Relaxed structures from a DFT study of a free-standing (111) film of 5 cation layers cut from polar orthorhombic (Pca21) HfO2; polar axis c, with 2 × (O replaced by 2 F) on each face per 45 Å² cell

They can include metastable forms, forms that only their symmetry keeps from distorting, and reference structures, such as a clean host or a free molecule. Many lattices were held, and may come from another functional. Learned potentials proposed many of the starting structures, and made any amorphous part.

A film (8 F, 20 Hf and 36 O atoms), relaxed in r2SCAN+rVV10:
64
Lattice="7.1084 0 0 3.5377 6.319 0 0 0 30.7" pbc="T T F"
F 3.457 4.469 7.021
F 6.32 4.685 7.703
F 0.936 0.163 8.458
O 3.56 2.441 8.658
O 8.768 5.846 8.655
Hf 3.431 4.639 8.902
O 6.909 2.43 9.22
Hf 5.126 1.404 9.402
Hf 7.115 4.609 9.449
Hf 1.793 1.709 9.468
O 8.995 3.716 10.037
O 3.275 0.283 10.096
O 5.075 4.393 10.141
F 6.556 0.107 10.61
O 4.717 1.965 11.327
O 1.54 1.508 11.44
O 7.158 4.548 11.671
Hf 3.452 0.461 12.225
Hf 5.307 3.712 12.263
O 3.35 4.479 12.338
Hf 8.756 3.41 12.44
Hf 7.137 0.271 12.603
O 6.888 2.289 13.044
O 5.4 5.761 13.06
O 5.156 0.043 13.17
O 2.914 2.045 13.463
O 5.096 3.527 14.341
O 8.225 4.014 14.311
O 7.168 0.214 14.701
O 3.351 0.103 15.248
Hf 6.968 2.474 15.184
Hf 8.843 5.709 15.32
Hf 3.492 2.231 15.44
Hf 5.203 5.344 15.41
O 5.345 1.469 15.933
O 3.298 4.251 16.005
O 1.553 1.998 16.119
O 6.48 4.024 16.457
O 8.652 5.625 17.347
O 4.751 5.91 17.328
O 3.547 2.094 17.664
Hf 3.357 4.411 18.093
O 6.843 2.026 18.21
Hf 1.69 1.367 18.349
Hf 5.14 1.041 18.465
Hf 6.932 4.176 18.458
O 8.796 3.478 18.694
O 4.987 3.764 19.085
O 6.847 6.153 19.145
O 10.133 5.993 19.38
O 1.762 1.479 20.367
O 4.965 1.367 20.536
O 6.954 3.803 20.673
Hf 3.195 0.063 21.203
O 3.126 3.926 21.161
Hf 5.05 3.33 21.284
Hf 10.171 6.054 21.339
O 5.032 5.441 21.685
Hf 8.53 3.098 21.805
O 8.39 5.453 21.992
F 7.146 1.461 22.287
F 2.994 1.586 22.518
F 5.323 3.05 23.142
F 8.437 3.307 23.679

A film (8 F, 20 Hf and 36 O atoms), relaxed in r2SCAN+rVV10:
64
Lattice="7.1084 0 0 3.5377 6.319 0 0 0 30.2" pbc="T T F"
F 3.448 4.446 7.011
F 6.296 4.664 7.708
F 0.924 0.143 8.455
O 8.763 5.818 8.647
O 3.559 2.419 8.651
Hf 3.429 4.614 8.893
O 6.905 2.41 9.219
Hf 5.123 1.377 9.397
Hf 7.114 4.589 9.446
Hf 1.791 1.687 9.463
O 8.996 3.691 10.035
O 3.273 0.263 10.088
O 5.069 4.376 10.142
F 6.536 0.086 10.61
O 4.703 1.949 11.318
O 1.534 1.476 11.432
O 7.157 4.534 11.659
Hf 3.447 0.443 12.224
Hf 5.306 3.692 12.248
O 3.346 4.463 12.344
Hf 8.753 3.385 12.433
Hf 7.136 0.253 12.603
O 6.884 2.278 13.026
O 5.403 5.73 13.073
O 5.149 0.04 13.174
O 2.891 2.021 13.46
O 5.087 3.47 14.331
O 8.202 4.01 14.294
O 7.169 0.224 14.684
Hf 6.961 2.466 15.174
O 3.346 0.106 15.295
Hf 8.855 5.678 15.326
Hf 3.529 2.242 15.433
Hf 5.193 5.321 15.394
O 5.371 1.424 15.988
O 3.309 4.251 15.984
O 1.561 2.048 16.115
O 6.439 4.013 16.443
O 8.643 5.49 17.34
O 4.622 5.968 17.255
O 3.584 2.206 17.606
Hf 1.742 1.35 18.221
O 6.874 2.069 18.24
Hf 3.401 4.412 18.154
Hf 5.15 1.049 18.387
Hf 7.051 4.198 18.431
O 8.883 3.393 18.907
O 6.824 6.22 18.903
O 5.108 3.983 19.1
O 9.977 6.011 19.398
O 1.584 1.114 20.265
O 4.529 1.626 20.252
O 7.172 4.277 20.647
Hf 3.306 0.053 21.018
O 3.216 4.058 21.178
Hf 10.594 6.234 21.277
Hf 8.632 2.973 21.443
Hf 5.242 3.324 21.357
O 6.786 1.882 21.688
O 5.238 5.432 21.846
F 8.641 6.075 22.051
F 2.801 1.528 22.384
F 4.866 3.046 23.189
F 8.28 3.62 23.187

A film (8 F, 20 Hf and 36 O atoms), relaxed in r2SCAN+rVV10:
64
Lattice="7.1084 0 0 3.5377 6.319 0 0 0 29.8" pbc="T T F"
F 8.396 3.288 7.021
F 5.71 4.546 7.101
F 0.779 0.273 7.578
O 3.716 2.592 7.725
O 8.831 5.771 7.721
Hf 3.548 4.63 8.186
Hf 5.138 1.363 8.545
Hf 1.806 1.837 8.496
Hf 7.198 4.573 8.523
O 6.819 2.485 8.675
O 3.285 0.305 9.03
O 9.161 3.736 9.35
O 4.968 4.601 9.498
F 6.417 0.044 9.776
O 4.61 2.009 10.406
O 1.547 1.442 10.482
O 7.193 4.588 10.685
Hf 3.441 0.447 11.277
Hf 5.331 3.706 11.413
Hf 8.779 3.372 11.533
O 3.352 4.481 11.621
Hf 7.167 0.249 11.721
O 6.896 2.295 12.1
O 5.45 5.734 12.204
O 5.142 0.11 12.271
O 2.869 1.999 12.567
O 8.168 4.041 13.381
O 5.103 3.486 13.46
O 7.184 0.238 13.796
Hf 6.973 2.472 14.281
O 3.352 0.106 14.401
Hf 8.846 5.709 14.402
Hf 3.501 2.218 14.543
Hf 5.211 5.334 14.515
O 5.361 1.458 15.055
O 3.296 4.254 15.077
O 1.557 2.033 15.223
O 6.463 4.011 15.565
O 8.651 5.604 16.432
O 4.731 5.927 16.41
O 3.556 2.106 16.756
Hf 3.358 4.41 17.175
O 6.848 2.028 17.323
Hf 1.697 1.373 17.446
Hf 5.147 1.027 17.541
Hf 6.941 4.173 17.56
O 8.806 3.477 17.8
O 4.989 3.792 18.181
O 6.845 6.159 18.227
O 10.122 5.984 18.469
O 1.762 1.48 19.462
O 4.961 1.372 19.615
O 6.959 3.809 19.766
Hf 3.197 0.066 20.292
O 3.126 3.927 20.266
Hf 5.051 3.332 20.367
Hf 10.173 6.054 20.429
O 5.034 5.443 20.77
Hf 8.53 3.099 20.905
O 8.391 5.46 21.086
F 7.145 1.462 21.375
F 2.991 1.582 21.615
F 5.33 3.051 22.224
F 8.434 3.309 22.779

A film (8 F, 20 Hf and 36 O atoms), relaxed in r2SCAN+rVV10:
64
Lattice="7.1084 0 0 3.5377 6.319 0 0 0 30.9" pbc="T T F"
F 3.67 4.8 6.986
F 6.673 5.029 7.537
F 5.569 0.161 8.168
F 1.307 0.395 8.388
O 3.783 2.714 8.683
Hf 3.613 4.995 8.867
O 7.077 2.65 9.087
Hf 1.992 2.062 9.329
Hf 7.083 4.766 9.373
Hf 5.365 1.692 9.48
O 9.012 4.159 9.503
O 3.542 0.443 10.011
O 5.194 4.423 10.055
O 6.674 0.224 10.409
O 1.947 2.054 11.279
O 5.012 2.041 11.472
O 7.248 4.543 11.619
Hf 3.478 0.649 12.122
O 3.397 4.494 12.234
Hf 5.373 3.919 12.275
Hf 6.934 0.321 12.392
Hf 8.788 3.585 12.638
O 5.306 6.045 12.559
O 7.085 2.275 13.133
O 8.603 6.137 13.141
O 3.078 2.119 13.527
O 5.472 3.957 14.29
O 7.115 0.023 14.678
O 8.516 3.846 14.654
Hf 6.881 2.513 15.205
O 3.286 0.032 15.265
Hf 8.795 5.781 15.363
Hf 3.201 2.161 15.538
O 5.172 1.591 15.637
Hf 5.115 5.428 15.696
O 1.344 1.6 16.223
O 3.48 4.095 16.246
O 6.524 3.984 16.611
O 8.918 5.822 17.373
O 3.393 1.805 17.76
O 4.911 5.666 17.767
O 6.69 1.897 18.342
Hf 3.209 4.356 18.263
Hf 1.524 1.301 18.509
Hf 6.623 4.023 18.626
O 8.599 3.448 18.668
Hf 4.98 0.973 18.779
O 4.748 3.399 19.282
O 6.984 5.901 19.429
O 10.05 5.888 19.622
O 1.785 1.399 20.491
O 6.802 3.52 20.846
O 4.917 1.18 20.889
O 2.984 3.783 21.397
Hf 6.631 6.25 21.421
Hf 4.913 3.176 21.528
Hf 10.004 5.881 21.571
O 4.919 5.292 21.815
Hf 8.383 2.949 22.033
O 8.214 5.228 22.217
F 7.153 1.229 22.512
F 2.892 1.464 22.732
F 5.326 2.914 23.364
F 8.33 3.143 23.914
